Relaxed structures from a DFT study of gaseous In(O)Me; name: methyloxoindium

They can include metastable forms and fragments. An ion may have rearranged or come apart. Learned potentials proposed many of the starting structures.

The neutral form of In(O)Me (1 C, 3 H, 1 In and 1 O atoms, singlet), relaxed in ωB97X-D3(BJ):
6
pbc="F F F"
In -0.483 -0.653 0.983
O -1.168 -1.586 2.388
C 0.308 0.418 -0.629
H -0.236 0.169 -1.541
H 1.36 0.164 -0.76
H 0.22 1.489 -0.441

The cation of In(O)Me (1 C, 3 H, 1 In and 1 O atoms, charge +1, doublet), relaxed in ωB97X-D3(BJ):
6
pbc="F F F"
In -0.444 -0.792 0.825
O -1.153 -2.046 2.13
C 0.31 0.548 -0.572
H -0.235 0.397 -1.504
H 1.372 0.34 -0.696
H 0.15 1.554 -0.184

The anion of In(O)Me (1 C, 3 H, 1 In and 1 O atoms, charge -1, doublet), relaxed in ωB97X-D3(BJ):
6
pbc="F F F"
In -0.277 -1.436 0.468
O -1.187 -1.501 2.155
C 0.296 0.496 -0.532
H -0.224 0.589 -1.49
H 1.374 0.519 -0.718
H 0.019 1.333 0.117
